Relaxed crystal structures

Be2SiC2 (P-4m2), relaxed in r2SCAN:
{"group": "P-4m2", "cell": {"a": 3.163, "c": 4.335}, "sites": [["Si", "1a", 0, 0, 0], ["Be", "1b", 0.5, 0.5, 0], ["Be", "1c", 0.5, 0.5, 0.5], ["C", "2g", 0, 0.5, 0.2283]]}

Be31ZnC16 (I-43m), relaxed in r2SCAN:
{"group": "I-43m", "cell": {"a": 8.713}, "sites": [["Zn", "2a", 0, 0, 0], ["Be", "12e", 0.2576, 0, 0], ["Be", "6b", 0, 0.5, 0.5], ["Be", "24g", 0.2511, 0.2511, 0.0028], ["Be", "8c", 0.2528, 0.2528, 0.2528], ["Be", "12d", 0.25, 0.5, 0], ["C", "8c", 0.133, 0.133, 0.133], ["C", "24g", 0.376, 0.376, 0.1249]]}

CrBe31C16 (I-43m), relaxed in r2SCAN:
{"group": "I-43m", "cell": {"a": 8.732}, "sites": [["Cr", "2a", 0, 0, 0], ["Be", "12e", 0.2598, 0, 0], ["Be", "6b", 0, 0.5, 0.5], ["Be", "24g", 0.2511, 0.2511, 0.0017], ["Be", "8c", 0.2524, 0.2524, 0.2524], ["Be", "12d", 0.25, 0.5, 0], ["C", "8c", 0.1331, 0.1331, 0.1331], ["C", "24g", 0.3759, 0.3759, 0.1242]]}

MoBe31C16 (I-43m), relaxed in r2SCAN:
{"group": "I-43m", "cell": {"a": 8.783}, "sites": [["Mo", "2a", 0, 0, 0], ["Be", "12e", 0.2633, 0, 0], ["Be", "6b", 0, 0.5, 0.5], ["Be", "24g", 0.2525, 0.2525, 0.0046], ["Be", "8c", 0.2544, 0.2544, 0.2544], ["Be", "12d", 0.25, 0.5, 0], ["C", "8c", 0.1381, 0.1381, 0.1381], ["C", "24g", 0.3769, 0.3769, 0.1244]]}
